Relaxed structures from a DFT study of a vacancy of Ga next to a vacancy of N in GaN (P63mc)

They can include metastable forms and reference structures, such as a clean host or a free molecule. Learned potentials proposed many of the starting structures, and made any amorphous part.

A periodic cell (149 Ga and 149 N atoms), relaxed in DD-r2SCAN (18.4% exact exchange):
298
Lattice="15.8551 0 0 -7.9275 13.7309 0 0 0 15.4707" pbc="T T T"
Ga 9.526 1.823 0.011
Ga 12.66 1.834 0.049
Ga 4.763 4.581 0.004
Ga 7.933 4.575 0.002
Ga 11.1 4.57 0.009
Ga -0.005 7.328 0
Ga 6.343 7.33 0.002
Ga 9.51 7.322 0.001
Ga 1.588 10.074 0
Ga 4.755 10.085 0.011
Ga 7.922 10.075 0.009
Ga -3.169 12.809 0
Ga 0.005 12.816 0
Ga 6.332 12.794 0.049
N 3.153 1.834 1.945
N 6.337 1.835 1.941
N 9.491 1.824 1.946
N 12.578 1.915 1.886
N -1.605 4.597 1.933
N 1.578 4.56 1.945
N 7.922 4.577 1.944
N 11.087 4.61 1.946
N -3.186 7.334 1.938
N -0.005 7.321 1.95
N 3.172 7.318 1.941
N 6.339 7.319 1.944
N 9.509 7.321 1.943
N 7.95 10.044 1.946
N -4.755 10.052 1.938
N -1.588 10.068 1.944
N 1.58 10.068 1.944
N 4.74 10.055 1.946
N 6.361 12.682 1.886
N -6.335 12.789 1.933
N -3.176 12.813 1.95
N -0.004 12.813 1.944
N 3.168 12.814 1.934
N 4.743 4.569 1.95
Ga 4.805 0.906 2.587
Ga 7.94 0.913 2.578
Ga 11.162 0.929 2.561
Ga 12.657 3.611 2.581
Ga 3.177 3.666 2.609
Ga 6.348 3.665 2.581
Ga 9.523 3.651 2.567
Ga 4.762 6.412 2.581
Ga 7.926 6.407 2.576
Ga 11.083 6.409 2.583
Ga -1.62 6.456 2.585
Ga 1.601 6.455 2.587
Ga 9.506 9.141 2.583
Ga -3.17 9.155 2.581
Ga 0.003 9.166 2.581
Ga 3.175 9.167 2.578
Ga 6.338 9.168 2.567
Ga -4.733 11.847 2.585
Ga -1.574 11.897 2.581
Ga 1.603 11.91 2.573
Ga 4.799 11.949 2.561
Ga 7.87 11.903 2.581
Ga 1.874 0.708 2.719
Ga -0.036 4.016 2.719
N 1.605 0.914 4.546
N 4.753 0.918 4.525
N 7.922 0.914 4.523
N 11.096 0.916 4.518
N 0.009 3.68 4.546
N 3.172 3.663 4.54
N 6.339 3.661 4.524
N 9.51 3.662 4.517
N 12.679 3.675 4.528
N -1.586 6.407 4.525
N 1.586 6.405 4.525
N 4.754 6.407 4.524
N 7.925 6.407 4.522
N 11.097 6.413 4.528
N -3.17 9.155 4.524
N -0.001 9.153 4.524
N 3.167 9.151 4.523
N 6.341 9.151 4.517
N 9.516 9.15 4.528
N -4.758 11.901 4.525
N -1.588 11.9 4.524
N 1.584 11.899 4.52
N 4.756 11.898 4.518
N 7.936 11.89 4.528
N 14.291 0.928 4.664
Ga 9.527 1.826 5.143
Ga 12.722 1.807 5.11
Ga 4.759 10.084 5.143
Ga 3.184 12.823 5.139
Ga 6.34 12.861 5.11
Ga -0.042 1.807 5.157
Ga 3.193 1.845 5.199
Ga 6.353 1.832 5.162
Ga -1.627 4.579 5.19
Ga 1.609 4.59 5.199
Ga 4.77 4.585 5.166
Ga 7.933 4.576 5.153
Ga 11.095 4.573 5.152
Ga -3.18 7.325 5.163
Ga -0.003 7.328 5.164
Ga 3.177 7.333 5.162
Ga 6.344 7.329 5.153
Ga 9.51 7.322 5.159
Ga -4.76 10.061 5.163
Ga -1.585 10.07 5.16
Ga 1.589 10.076 5.154
Ga 7.922 10.069 5.152
Ga -6.362 12.78 5.19
Ga -3.168 12.811 5.164
Ga 0.007 12.816 5.154
N 3.179 1.833 7.124
N 6.34 1.831 7.104
N 9.506 1.832 7.094
N 12.668 1.843 7.108
N 0.034 1.851 7.122
N -1.583 4.58 7.119
N 1.591 4.584 7.124
N 4.757 4.578 7.108
N 7.925 4.578 7.099
N 11.093 4.583 7.1
N -3.171 7.325 7.104
N 0 7.324 7.105
N 3.17 7.322 7.104
N 6.341 7.321 7.099
N 9.511 7.323 7.104
N -4.756 10.069 7.104
N -1.587 10.069 7.103
N 1.583 10.068 7.099
N 4.754 10.063 7.094
N 7.93 10.062 7.1
N -6.338 12.817 7.119
N -3.171 12.816 7.105
N -0.003 12.815 7.099
N 3.168 12.814 7.093
N 6.344 12.796 7.108
Ga 4.767 0.911 7.746
Ga 7.932 0.915 7.73
Ga 11.099 0.917 7.717
Ga 14.267 0.914 7.675
Ga 6.347 3.662 7.738
Ga 9.512 3.659 7.727
Ga 12.672 3.654 7.73
Ga -1.587 6.413 7.741
Ga 1.587 6.42 7.746
Ga 4.759 6.412 7.738
Ga 7.926 6.407 7.734
Ga 11.095 6.407 7.734
Ga -3.171 9.154 7.738
Ga 0.002 9.158 7.736
Ga 3.173 9.159 7.73
Ga 6.339 9.155 7.727
Ga 9.51 9.152 7.734
Ga -4.753 11.897 7.741
Ga -1.581 11.9 7.736
Ga 1.59 11.903 7.726
Ga 4.758 11.9 7.717
Ga 7.914 11.894 7.73
Ga 1.585 0.918 7.753
Ga 0.002 3.661 7.753
Ga 3.179 3.666 7.752
N 1.589 0.915 9.703
N 4.759 0.914 9.688
N 7.924 0.914 9.676
N 11.089 0.912 9.667
N 14.272 0.917 9.661
N 0.001 3.666 9.703
N 3.174 3.664 9.692
N 6.341 3.661 9.683
N 9.509 3.662 9.674
N 12.679 3.67 9.677
N -1.586 6.414 9.683
N 1.585 6.412 9.688
N 4.755 6.408 9.683
N 7.925 6.407 9.679
N 11.097 6.41 9.679
N -3.171 9.154 9.682
N -0.001 9.154 9.681
N 3.168 9.152 9.676
N 6.34 9.151 9.674
N 9.514 9.152 9.679
N -4.752 11.897 9.683
N -1.586 11.9 9.681
N 1.58 11.897 9.672
N 4.748 11.894 9.667
N 7.932 11.893 9.677
Ga -0.011 1.825 10.306
Ga 3.179 1.832 10.313
Ga 6.348 1.831 10.316
Ga 9.512 1.83 10.305
Ga 12.676 1.829 10.278
Ga -1.598 4.583 10.303
Ga 1.59 4.584 10.313
Ga 4.763 4.581 10.319
Ga 7.93 4.577 10.313
Ga 11.092 4.578 10.308
Ga -3.176 7.324 10.313
Ga -0.002 7.328 10.317
Ga 3.173 7.329 10.316
Ga 6.343 7.326 10.313
Ga 9.51 7.322 10.312
Ga -4.759 10.065 10.313
Ga -1.585 10.07 10.314
Ga 1.586 10.072 10.31
Ga 4.755 10.07 10.305
Ga 7.924 10.064 10.308
Ga -6.343 12.802 10.303
Ga -3.168 12.812 10.317
Ga 0.002 12.815 10.31
Ga 3.168 12.814 10.299
Ga 6.336 12.81 10.278
N 9.505 1.834 12.247
N 12.665 1.835 12.225
N 4.755 10.062 12.247
N 3.166 12.813 12.239
N 6.336 12.798 12.225
N -0.007 1.827 12.293
N 3.18 1.834 12.264
N 6.342 1.831 12.262
N -1.595 4.587 12.25
N 1.593 4.584 12.264
N 4.756 4.577 12.265
N 7.926 4.577 12.258
N 11.091 4.579 12.25
N -3.176 7.324 12.258
N -0.002 7.324 12.263
N 3.171 7.323 12.262
N 6.341 7.322 12.258
N 9.51 7.322 12.256
N -4.759 10.066 12.258
N -1.587 10.069 12.259
N 1.584 10.068 12.255
N 7.925 10.063 12.25
N -6.338 12.803 12.25
N -3.171 12.814 12.263
N -0.002 12.815 12.255
Ga 1.613 0.891 12.835
Ga 14.21 0.881 12.831
Ga -0.008 3.698 12.835
Ga 4.768 0.911 12.894
Ga 7.932 0.915 12.892
Ga 11.086 0.911 12.882
Ga 3.178 3.666 12.893
Ga 6.346 3.662 12.894
Ga 9.512 3.658 12.894
Ga 12.671 3.658 12.88
Ga -1.593 6.417 12.89
Ga 1.587 6.421 12.894
Ga 4.759 6.412 12.894
Ga 7.926 6.407 12.893
Ga 11.092 6.404 12.892
Ga -3.172 9.154 12.889
Ga 0.001 9.159 12.893
Ga 3.172 9.159 12.892
Ga 6.338 9.155 12.894
Ga 9.506 9.151 12.892
Ga -4.753 11.89 12.89
Ga -1.581 11.899 12.893
Ga 1.588 11.902 12.89
Ga 4.746 11.893 12.882
Ga 7.917 11.891 12.88
N 1.588 0.908 14.837
N 4.749 0.915 14.844
N 7.924 0.914 14.834
N 11.09 0.908 14.807
N 14.226 0.891 14.792
N -0.006 3.669 14.837
N 3.166 3.659 14.846
N 6.338 3.661 14.839
N 9.513 3.658 14.836
N 12.685 3.669 14.809
N -1.586 6.409 14.838
N 1.581 6.403 14.844
N 4.754 6.406 14.839
N 7.924 6.406 14.836
N 11.095 6.406 14.833
N -3.171 9.155 14.834
N -0.001 9.153 14.838
N 3.168 9.152 14.834
N 6.339 9.156 14.836
N 9.51 9.152 14.833
N -4.756 11.9 14.838
N -1.588 11.9 14.838
N 1.581 11.898 14.831
N 4.745 11.897 14.807
N 7.934 11.898 14.809
Ga -0.044 1.806 15.017
Ga 3.175 1.834 15.46
Ga 6.351 1.831 15.467
Ga -1.618 4.579 15.455
Ga 1.589 4.58 15.46
Ga -3.183 7.324 15.462
Ga 3.175 7.331 15.467
Ga -4.762 10.06 15.462
Ga -1.586 10.07 15.469
Ga -6.357 12.787 15.455
Ga 3.177 12.819 15.468

A periodic cell (149 Ga and 149 N atoms, charge -1, net moment 1 μB), relaxed in DD-r2SCAN (18.4% exact exchange):
298
Lattice="15.8551 0 0 -7.9275 13.7309 0 0 0 15.4707" pbc="T T T"
Ga 6.34 1.831 -0.001
Ga 9.512 1.832 0
Ga 12.684 1.832 -0.001
Ga -1.585 4.579 0
Ga 1.584 4.577 0.001
Ga 7.927 4.579 0
Ga 3.168 7.321 0.002
Ga 6.341 7.323 0
Ga 4.755 10.068 0
Ga 7.929 10.068 0
Ga -6.34 12.813 -0.001
Ga 3.17 12.816 0
Ga 6.342 12.814 0.001
N -0.001 1.826 1.943
N 3.17 1.829 1.943
N 6.34 1.832 1.944
N 9.512 1.832 1.945
N 12.683 1.829 1.945
N -1.585 4.575 1.948
N 1.583 4.575 1.948
N 4.754 4.577 1.944
N 7.926 4.578 1.945
N 11.098 4.577 1.943
N -3.167 7.317 1.944
N -0.002 7.319 1.938
N 3.165 7.317 1.949
N 6.339 7.321 1.946
N 9.514 7.322 1.944
N -4.757 10.068 1.938
N -1.579 10.062 1.942
N 1.575 10.062 1.95
N 4.756 10.068 1.945
N 7.927 10.067 1.945
N -6.342 12.812 1.945
N -3.173 12.814 1.939
N -0.002 12.82 1.937
N 3.171 12.815 1.945
N 6.341 12.812 1.947
Ga 1.586 0.91 2.578
Ga 4.756 0.91 2.58
Ga 7.925 0.914 2.579
Ga 11.096 0.914 2.58
Ga 14.268 0.912 2.578
Ga -0.002 3.655 2.577
Ga 3.17 3.658 2.577
Ga 6.34 3.661 2.578
Ga 9.513 3.662 2.579
Ga 12.682 3.661 2.577
Ga -1.579 6.409 2.583
Ga 1.574 6.408 2.584
Ga 4.753 6.407 2.581
Ga 7.928 6.409 2.58
Ga 11.102 6.409 2.58
Ga -0.008 9.137 2.599
Ga -3.169 9.153 2.576
Ga 3.168 9.152 2.571
Ga 6.341 9.153 2.58
Ga 9.517 9.154 2.58
Ga -4.753 11.895 2.582
Ga -1.584 11.896 2.575
Ga 1.579 11.901 2.569
Ga 4.753 11.898 2.582
Ga 7.928 11.897 2.58
N 1.586 0.909 4.522
N 4.756 0.913 4.522
N 7.926 0.92 4.523
N 11.094 0.913 4.524
N 14.266 0.909 4.523
N -0.002 3.65 4.52
N 3.17 3.657 4.521
N 6.339 3.664 4.523
N 9.512 3.664 4.524
N 12.681 3.657 4.521
N -1.577 6.4 4.535
N 1.573 6.4 4.536
N 4.749 6.408 4.527
N 7.925 6.41 4.526
N 11.101 6.407 4.524
N -3.174 9.145 4.503
N 3.167 9.149 4.512
N 6.337 9.153 4.525
N 9.513 9.153 4.522
N -4.752 11.895 4.524
N -1.579 11.903 4.503
N 1.577 11.9 4.509
N 4.75 11.896 4.527
N 7.926 11.897 4.525
N -0.007 9.109 4.563
Ga 1.561 10.06 5.12
Ga -0.001 1.82 5.156
Ga 3.172 1.824 5.159
Ga 6.338 1.83 5.158
Ga 9.509 1.832 5.16
Ga 12.681 1.827 5.158
Ga -1.587 4.566 5.156
Ga 1.582 4.564 5.155
Ga 4.752 4.576 5.157
Ga 7.926 4.578 5.158
Ga 11.099 4.579 5.158
Ga -3.164 7.332 5.155
Ga 3.159 7.324 5.153
Ga 6.337 7.323 5.16
Ga 9.517 7.325 5.159
Ga -4.743 10.061 5.169
Ga -1.594 10.07 5.213
Ga 4.747 10.064 5.16
Ga 7.929 10.065 5.159
Ga -6.336 12.807 5.16
Ga -3.159 12.805 5.169
Ga -0.009 12.813 5.158
Ga 3.159 12.81 5.16
Ga 6.338 12.809 5.16
Ga -0.005 7.293 5.259
N 1.793 10.203 7.022
N -0.003 1.819 7.1
N 3.162 1.842 7.102
N 6.336 1.845 7.102
N 9.511 1.841 7.104
N 12.686 1.837 7.102
N -1.578 4.573 7.096
N 1.574 4.572 7.095
N 4.747 4.581 7.1
N 7.925 4.582 7.102
N 11.102 4.583 7.101
N -3.121 7.321 7.095
N 3.112 7.316 7.098
N 6.324 7.319 7.106
N 9.522 7.319 7.104
N -4.774 10.057 7.105
N -1.675 10.137 7.056
N 4.752 10.061 7.105
N 7.92 10.064 7.103
N -6.344 12.81 7.103
N -3.18 12.845 7.105
N -0.008 12.838 7.099
N 3.169 12.829 7.105
N 6.336 12.809 7.104
Ga 1.587 0.908 7.734
Ga 4.751 0.921 7.737
Ga 7.917 0.925 7.737
Ga 11.098 0.927 7.738
Ga 14.266 0.91 7.736
Ga -0.003 3.648 7.73
Ga 3.161 3.669 7.737
Ga 6.337 3.67 7.736
Ga 9.514 3.671 7.736
Ga 12.688 3.672 7.736
Ga -1.494 6.436 7.69
Ga 1.47 6.428 7.689
Ga 4.725 6.405 7.737
Ga 7.927 6.412 7.735
Ga 11.131 6.418 7.732
Ga -3.108 9.18 7.727
Ga 6.341 9.152 7.74
Ga 9.517 9.155 7.738
Ga -4.741 11.89 7.727
Ga -1.582 11.859 7.728
Ga 4.746 11.897 7.739
Ga 7.928 11.896 7.735
Ga 3.18 9.123 7.773
Ga 1.555 11.95 7.768
N -1.561 6.415 9.64
N 1.566 6.41 9.641
N 1.584 0.915 9.68
N 4.753 0.925 9.684
N 7.927 0.925 9.683
N 11.101 0.924 9.683
N 14.268 0.915 9.681
N -0.001 3.655 9.674
N 3.166 3.666 9.68
N 6.339 3.669 9.681
N 9.514 3.669 9.681
N 12.688 3.667 9.679
N 4.746 6.411 9.679
N 7.926 6.412 9.68
N 11.108 6.412 9.676
N -3.17 9.158 9.677
N 3.18 9.155 9.693
N 6.342 9.156 9.684
N 9.512 9.155 9.683
N -4.756 11.901 9.677
N -1.586 11.915 9.682
N 1.587 11.917 9.693
N 4.755 11.901 9.684
N 7.926 11.9 9.681
N 0.023 9.156 9.792
Ga 0 1.829 10.312
Ga 3.168 1.834 10.313
Ga 6.339 1.835 10.313
Ga 9.512 1.836 10.313
Ga 12.686 1.837 10.313
Ga -1.577 4.593 10.296
Ga 1.576 4.589 10.298
Ga 4.751 4.581 10.313
Ga 7.927 4.582 10.313
Ga 11.103 4.585 10.311
Ga -3.149 7.337 10.288
Ga 3.148 7.324 10.303
Ga 6.336 7.325 10.311
Ga 9.52 7.326 10.309
Ga 0.004 7.379 10.299
Ga -4.742 10.067 10.305
Ga -1.536 10.053 10.26
Ga 1.553 10.058 10.299
Ga 4.755 10.07 10.322
Ga 7.93 10.068 10.315
Ga -6.337 12.812 10.309
Ga -3.165 12.813 10.306
Ga -0.01 12.815 10.317
Ga 3.169 12.82 10.32
Ga 6.341 12.814 10.314
N -1.586 4.579 12.246
N 1.585 4.578 12.248
N -3.165 7.321 12.244
N -0.001 1.831 12.258
N 3.168 1.834 12.259
N 6.341 1.836 12.26
N 9.514 1.836 12.26
N 12.686 1.834 12.259
N 4.755 4.579 12.259
N 7.927 4.579 12.259
N 11.099 4.579 12.257
N 0.001 7.305 12.274
N 3.165 7.322 12.253
N 6.34 7.323 12.258
N 9.514 7.323 12.256
N -4.759 10.069 12.256
N -1.597 10.081 12.259
N 1.608 10.086 12.278
N 4.761 10.07 12.266
N 7.927 10.069 12.26
N -6.343 12.816 12.257
N -3.174 12.822 12.257
N 0.001 12.822 12.265
N 3.175 12.824 12.264
N 6.342 12.816 12.26
Ga 0 9.16 12.845
Ga 1.585 0.914 12.89
Ga 4.755 0.916 12.889
Ga 7.926 0.917 12.891
Ga 11.099 0.92 12.892
Ga 14.269 0.916 12.891
Ga -0.001 3.666 12.884
Ga 3.167 3.664 12.888
Ga 6.341 3.664 12.891
Ga 9.514 3.666 12.891
Ga 12.687 3.667 12.886
Ga -1.581 6.41 12.889
Ga 1.579 6.408 12.893
Ga 4.75 6.411 12.888
Ga 7.928 6.41 12.89
Ga 11.107 6.414 12.883
Ga -3.161 9.159 12.878
Ga 3.167 9.157 12.893
Ga 6.343 9.154 12.893
Ga 9.517 9.155 12.888
Ga -4.754 11.899 12.885
Ga -1.589 11.895 12.885
Ga 1.587 11.901 12.895
Ga 4.755 11.901 12.894
Ga 7.929 11.9 12.891
N 1.585 0.914 14.836
N 4.756 0.917 14.835
N 7.927 0.921 14.836
N 11.098 0.918 14.838
N 14.269 0.914 14.837
N -0.001 3.661 14.834
N 3.169 3.662 14.836
N 6.341 3.664 14.837
N 9.513 3.664 14.837
N 12.685 3.662 14.835
N -1.588 6.404 14.838
N 1.587 6.404 14.841
N 4.755 6.408 14.836
N 7.927 6.409 14.837
N 11.099 6.408 14.832
N -3.172 9.15 14.834
N 0 9.152 14.82
N 3.172 9.15 14.845
N 6.343 9.153 14.839
N 9.512 9.153 14.835
N -4.758 11.9 14.833
N -1.586 11.902 14.837
N 1.586 11.903 14.845
N 4.756 11.9 14.839
N 7.927 11.899 14.838
Ga 0 1.83 15.468
Ga 3.171 1.83 15.468
Ga 4.754 4.578 15.469
Ga 11.1 4.58 15.467
Ga -3.169 7.323 15.469
Ga -0.002 7.329 15.458
Ga 9.515 7.324 15.468
Ga -4.753 10.068 15.465
Ga -1.579 10.065 15.46
Ga 1.576 10.065 15.465
Ga -3.171 12.814 15.467
Ga -0.003 12.817 15.466

A periodic cell (149 Ga and 149 N atoms, charge -2), relaxed in DD-r2SCAN (18.4% exact exchange):
298
Lattice="15.8551 0 0 -7.9275 13.7309 0 0 0 15.4707" pbc="T T T"
Ga 6.342 1.833 -0.001
Ga 9.512 1.833 -0.001
Ga -3.173 7.323 -0.001
Ga 3.172 7.323 -0.001
Ga -4.759 10.068 -0.001
Ga 4.757 10.068 -0.001
N 3.131 1.835 1.948
N 12.722 1.835 1.948
N -1.57 4.542 1.948
N 1.569 4.542 1.948
N 4.755 4.577 1.945
N 7.927 4.577 1.947
N 11.099 4.577 1.945
N -0.001 7.317 1.941
N 6.342 7.323 1.947
N 9.512 7.323 1.947
N -1.587 10.069 1.945
N 1.586 10.069 1.945
N 7.927 10.07 1.945
N -6.365 12.847 1.948
N -3.177 12.819 1.941
N -0.001 12.817 1.945
N 3.176 12.819 1.941
N 6.364 12.847 1.948
N 6.334 1.832 1.951
N 9.52 1.832 1.951
N -3.169 7.316 1.951
N 3.167 7.316 1.951
N -4.762 10.076 1.951
N 4.76 10.076 1.951
Ga 1.489 0.971 2.537
Ga 14.365 0.971 2.537
Ga -0.001 3.551 2.537
Ga 4.728 0.919 2.565
Ga 7.927 0.917 2.575
Ga 11.126 0.919 2.565
Ga 3.164 3.658 2.567
Ga 6.338 3.662 2.576
Ga 9.516 3.662 2.576
Ga 12.69 3.658 2.567
Ga -1.575 6.382 2.565
Ga 1.574 6.382 2.565
Ga 4.754 6.405 2.576
Ga 7.927 6.408 2.577
Ga 11.099 6.405 2.576
Ga -0.001 9.147 2.57
Ga -3.173 9.153 2.575
Ga 3.172 9.153 2.575
Ga 6.343 9.157 2.576
Ga 9.511 9.157 2.576
Ga -4.774 11.923 2.565
Ga -1.592 11.904 2.57
Ga 1.591 11.904 2.57
Ga 4.773 11.923 2.565
Ga 7.927 11.908 2.567
N 1.576 0.921 4.511
N 4.753 0.916 4.517
N 7.927 0.915 4.523
N 11.101 0.916 4.517
N 14.278 0.921 4.511
N -0.001 3.651 4.511
N 3.174 3.664 4.519
N 6.342 3.663 4.523
N 9.512 3.663 4.523
N 12.68 3.664 4.519
N -1.585 6.405 4.517
N 1.584 6.405 4.517
N 4.757 6.408 4.523
N 7.927 6.408 4.525
N 11.097 6.408 4.523
N -3.171 9.154 4.523
N -0.001 9.153 4.52
N 3.17 9.154 4.523
N 6.342 9.153 4.523
N 9.512 9.153 4.523
N -4.759 11.902 4.517
N -1.587 11.901 4.52
N 1.585 11.901 4.52
N 4.758 11.902 4.517
N 7.927 11.896 4.519
Ga 3.163 1.83 5.141
Ga 12.691 1.83 5.141
Ga -1.582 4.571 5.141
Ga 1.581 4.571 5.141
Ga -0.001 7.32 5.149
Ga -6.346 12.822 5.141
Ga -3.175 12.817 5.149
Ga 3.173 12.817 5.149
Ga 6.345 12.822 5.141
Ga -0.001 1.831 5.162
Ga 6.338 1.83 5.151
Ga 9.516 1.83 5.151
Ga 4.754 4.576 5.154
Ga 7.927 4.576 5.156
Ga 11.1 4.576 5.154
Ga -3.169 7.321 5.151
Ga 3.167 7.321 5.151
Ga 6.341 7.324 5.156
Ga 9.513 7.324 5.156
Ga -4.758 10.073 5.151
Ga -1.586 10.07 5.153
Ga 1.584 10.07 5.153
Ga 4.756 10.073 5.151
Ga 7.927 10.072 5.154
Ga -0.001 12.815 5.153
N -0.001 1.831 7.101
N 3.17 1.83 7.089
N 6.341 1.83 7.097
N 9.513 1.83 7.097
N 12.684 1.83 7.089
N -1.585 4.577 7.089
N 1.584 4.577 7.089
N 4.757 4.578 7.098
N 7.927 4.577 7.102
N 11.097 4.578 7.098
N -3.171 7.323 7.097
N -0.001 7.324 7.095
N 3.17 7.323 7.097
N 6.341 7.323 7.102
N 9.512 7.323 7.102
N -4.757 10.07 7.097
N -1.586 10.07 7.1
N 1.584 10.07 7.1
N 4.756 10.07 7.097
N 7.927 10.068 7.098
N -6.342 12.816 7.089
N -3.171 12.815 7.095
N -0.001 12.815 7.1
N 3.17 12.815 7.095
N 6.341 12.816 7.089
Ga 1.584 0.916 7.733
Ga 4.752 0.916 7.732
Ga 7.927 0.916 7.735
Ga 11.102 0.916 7.732
Ga 14.269 0.916 7.733
Ga -0.001 3.661 7.733
Ga 3.167 3.66 7.729
Ga 6.34 3.66 7.735
Ga 9.514 3.66 7.735
Ga 12.686 3.66 7.729
Ga -1.585 6.404 7.732
Ga 1.584 6.404 7.732
Ga 4.754 6.407 7.735
Ga 7.927 6.408 7.737
Ga 11.1 6.407 7.735
Ga -3.172 9.154 7.735
Ga -0.001 9.152 7.737
Ga 3.171 9.154 7.735
Ga 6.341 9.156 7.735
Ga 9.513 9.156 7.735
Ga -4.76 11.903 7.732
Ga -1.588 11.901 7.737
Ga 1.587 11.901 7.737
Ga 4.758 11.903 7.732
Ga 7.927 11.904 7.729
N 1.585 0.915 9.666
N 4.756 0.915 9.673
N 7.927 0.916 9.678
N 11.098 0.915 9.673
N 14.269 0.915 9.666
N -0.001 3.662 9.666
N 3.171 3.662 9.666
N 6.341 3.661 9.678
N 9.513 3.661 9.678
N 12.683 3.662 9.666
N -1.585 6.408 9.673
N 1.584 6.408 9.673
N 4.755 6.408 9.678
N 7.927 6.408 9.68
N 11.098 6.408 9.678
N -3.172 9.154 9.678
N -0.001 9.153 9.681
N 3.171 9.154 9.678
N 6.341 9.154 9.678
N 9.513 9.154 9.678
N -4.757 11.901 9.673
N -1.587 11.901 9.681
N 1.586 11.901 9.681
N 4.755 11.901 9.673
N 7.927 11.9 9.666
Ga -0.001 1.831 10.328
Ga 3.164 1.831 10.319
Ga 6.337 1.829 10.318
Ga 9.517 1.829 10.318
Ga 12.69 1.831 10.319
Ga -1.583 4.571 10.319
Ga 1.582 4.571 10.319
Ga 4.75 4.574 10.316
Ga 7.927 4.575 10.316
Ga 11.103 4.574 10.316
Ga -3.168 7.321 10.318
Ga -0.001 7.317 10.321
Ga 3.166 7.321 10.318
Ga 6.34 7.324 10.316
Ga 9.514 7.324 10.316
Ga -4.757 10.074 10.318
Ga -1.587 10.069 10.318
Ga 1.585 10.069 10.318
Ga 4.756 10.074 10.318
Ga 7.927 10.076 10.316
Ga -6.346 12.821 10.319
Ga -3.177 12.819 10.321
Ga -0.001 12.816 10.318
Ga 3.176 12.819 10.321
Ga 6.345 12.821 10.319
N -0.001 1.831 12.242
N 3.172 1.837 12.242
N 12.682 1.837 12.242
N -1.592 4.575 12.242
N 1.591 4.575 12.242
N -6.348 12.811 12.242
N 6.346 12.811 12.242
N 6.34 1.83 12.258
N 9.513 1.83 12.258
N 4.759 4.579 12.256
N 7.927 4.577 12.258
N 11.095 4.579 12.256
N -3.17 7.323 12.258
N -0.001 7.319 12.262
N 3.169 7.323 12.258
N 6.341 7.323 12.258
N 9.513 7.323 12.258
N -4.757 10.071 12.258
N -1.586 10.069 12.261
N 1.585 10.069 12.261
N 4.755 10.071 12.258
N 7.927 10.066 12.256
N -3.176 12.818 12.262
N -0.001 12.815 12.261
N 3.174 12.818 12.262
Ga 4.737 0.924 12.907
Ga 7.927 0.918 12.897
Ga 11.117 0.924 12.907
Ga 3.161 3.656 12.894
Ga 6.338 3.66 12.894
Ga 9.516 3.66 12.894
Ga 12.693 3.656 12.894
Ga -1.584 6.387 12.907
Ga 1.583 6.387 12.907
Ga 4.753 6.406 12.894
Ga 7.927 6.408 12.892
Ga 11.101 6.406 12.894
Ga -0.001 9.147 12.897
Ga -3.174 9.153 12.897
Ga 3.173 9.153 12.897
Ga 6.342 9.158 12.894
Ga 9.512 9.158 12.894
Ga -4.774 11.913 12.907
Ga -1.592 11.904 12.897
Ga 1.591 11.904 12.897
Ga 4.773 11.913 12.907
Ga 7.927 11.911 12.894
Ga 1.564 0.928 12.958
Ga 14.29 0.928 12.958
Ga -0.001 3.637 12.958
N 1.71 0.843 14.801
N 14.144 0.843 14.801
N 4.784 0.925 14.846
N 7.927 0.919 14.841
N 11.069 0.925 14.846
N 3.182 3.669 14.834
N 6.346 3.667 14.839
N 9.507 3.667 14.839
N 12.671 3.669 14.834
N -0.001 3.806 14.801
N -1.609 6.428 14.846
N 1.608 6.428 14.846
N 4.763 6.41 14.839
N 7.927 6.408 14.838
N 11.091 6.41 14.839
N 6.343 9.147 14.839
N 9.51 9.147 14.839
N -3.174 9.152 14.841
N -0.001 9.153 14.841
N 3.173 9.152 14.841
N -4.751 11.871 14.846
N -1.587 11.901 14.841
N 1.586 11.901 14.841
N 4.75 11.871 14.846
N 7.927 11.886 14.834
Ga 3.122 1.82 15.448
Ga 12.731 1.82 15.448
Ga -1.552 4.541 15.448
Ga 1.551 4.541 15.448
Ga -6.357 12.863 15.448
Ga 6.356 12.863 15.448
Ga 4.747 4.572 15.464
Ga 7.927 4.578 15.469
Ga 11.106 4.572 15.464
Ga -0.001 7.303 15.457
Ga 6.342 7.323 15.469
Ga 9.511 7.323 15.469
Ga -1.588 10.068 15.466
Ga 1.587 10.068 15.466
Ga 7.927 10.079 15.464
Ga -3.189 12.826 15.457
Ga -0.001 12.818 15.466
Ga 3.188 12.826 15.457
